Relaxed surfaces of AuAlI4 (I-4)

Miller indices refer to the conventional cell with roughly a = 6.2 Å, c = 12.0 Å. A slab's termination, or an adsorbate's site, needn't be the most stable one. Unless it was free, the lattice is the bulk crystal's, which may come from another functional.

A (100) slab (5 Al, 5 Au and 20 I atoms), relaxed in r2SCAN+rVV10 with the first 14 atoms held:
30
Lattice="6.1949 0 0 0 11.631 0 0 0 29.898" pbc="T T F"
Au 0 0 11.852
Al 3.097 2.908 11.852
I 1.483 4.319 13.244
I 4.802 7.312 13.335
I 4.49 1.496 13.466
I 1.614 10.135 13.556
Au 3.097 5.815 14.949
Al 0 8.723 14.949
I 4.581 10.135 16.342
I 1.705 1.496 16.432
I 1.393 7.312 16.563
I 4.712 4.319 16.654
Au 0 0 18.046
Al 3.097 2.908 18.046
I 5.129 7.143 7.105
I 1.623 10.198 7.265
Al 0.141 8.827 8.712
Au 3.33 6.839 8.949
I 4.624 10.15 10.068
I 1.723 1.472 10.239
I 4.61 4.317 10.389
I 1.298 7.299 10.474
I 4.897 7.299 19.424
I 1.585 4.317 19.509
I 4.472 1.472 19.659
I 1.571 10.15 19.83
Au 2.865 6.839 20.949
Al 6.054 8.827 21.186
I 4.572 10.198 22.633
I 1.065 7.143 22.793

A (001) slab (6 Al, 6 Au and 24 I atoms), relaxed in r2SCAN+rVV10 with the first 14 atoms held:
36
Lattice="8.761 0 0 0 8.761 0 0 0 31.7265" pbc="T T F"
Au 4.38 0 12.955
Au 0 4.38 12.955
I 8.697 2.034 14.452
I 4.444 2.347 14.452
I 4.317 6.414 14.452
I 0.064 6.727 14.452
Al 6.571 2.19 15.863
Al 2.19 6.571 15.863
I 6.414 0.064 17.275
I 6.727 4.317 17.275
I 2.034 4.444 17.275
I 2.347 8.697 17.275
Au 0 0 18.771
Au 4.38 4.38 18.771
Au 0 0 8.458
I 4.438 2.159 8.549
I 0.299 2.533 8.463
I 8.462 6.228 8.463
I 4.322 6.602 8.549
Al 2.434 2.294 10.009
Al 6.327 6.467 10.009
I 2.048 0.194 11.433
I 6.713 8.567 11.433
I 2.349 4.398 11.463
I 6.412 4.363 11.463
I 4.398 2.031 20.264
I 0.194 2.333 20.294
I 8.567 6.428 20.294
I 4.363 6.73 20.264
Al 2.294 1.946 21.717
Al 6.467 6.815 21.717
I 6.602 0.058 23.177
I 2.159 8.703 23.177
I 2.533 4.081 23.263
Au 0 4.38 23.269
I 6.228 4.68 23.263

A (112) slab (5 Al, 5 Au and 20 I atoms), relaxed in r2SCAN+rVV10 with the first 14 atoms held:
30
Lattice="7.2807 0 0 0 8.761 0 0 0 31.7974" pbc="T T F"
Au 2.01 0 13.186
Al 5.65 2.19 13.186
I 6.871 4.317 13.911
I 3.243 2.347 14.036
I 3.166 6.414 14.138
I 6.683 0.064 14.161
Au 6.655 4.38 16.685
Al 3.014 6.571 16.685
I 4.236 8.697 17.41
I 0.608 6.727 17.535
I 0.531 2.034 17.637
I 4.048 4.444 17.66
Au 4.019 0 20.184
Al 0.379 2.19 20.184
I 1.432 6.409 7.063
Al 1.174 6.541 9.523
I 5.999 6.931 10.292
I 2.335 8.659 10.415
Au 4.682 4.666 10.513
I 5.792 2.152 10.629
I 2.002 4.386 10.678
I 1.724 4.303 20.891
I 5.262 2.401 20.991
I 1.429 0.133 21.237
I 5.155 6.515 21.307
Au 0.346 4.617 23.053
Al 4.811 6.885 23.858
I 2.388 6.79 24.525
I 6.004 0.176 24.615
I 5.864 4.71 24.94

A (100) slab (7 Al, 7 Au and 28 I atoms), relaxed in r2SCAN+rVV10 with the first 14 atoms held:
42
Lattice="6.1949 0 0 0 11.631 0 0 0 36.093" pbc="T T F"
Au 3.097 5.815 14.949
Al 0 8.723 14.949
I 4.581 10.135 16.342
I 1.705 1.496 16.432
I 1.393 7.312 16.563
I 4.712 4.319 16.654
Au 0 0 18.046
Al 3.097 2.908 18.046
I 1.483 4.319 19.439
I 4.802 7.312 19.53
I 4.49 1.496 19.661
I 1.614 10.135 19.751
Au 3.097 5.815 21.144
Al 0 8.723 21.144
I 5.179 7.149 7.102
I 1.666 10.2 7.264
Al 0.179 8.84 8.717
Au 3.364 6.899 8.93
I 4.678 10.164 10.078
I 1.786 1.486 10.202
I 4.665 4.334 10.39
I 1.344 7.309 10.478
Au 0.045 0.126 11.838
Al 3.144 2.928 11.83
I 1.499 4.289 13.253
I 4.799 7.314 13.33
I 4.491 1.48 13.465
I 1.6 10.146 13.557
I 4.595 10.146 22.536
I 1.704 1.48 22.628
I 4.696 4.289 22.84
I 1.395 7.314 22.763
Au 6.15 0.126 24.255
Al 3.051 2.928 24.263
I 4.851 7.309 25.615
I 1.53 4.334 25.703
I 4.409 1.486 25.891
I 1.517 10.164 26.015
Au 2.831 6.899 27.163
Al 6.016 8.84 27.376
I 4.528 10.2 28.829
I 1.016 7.149 28.991
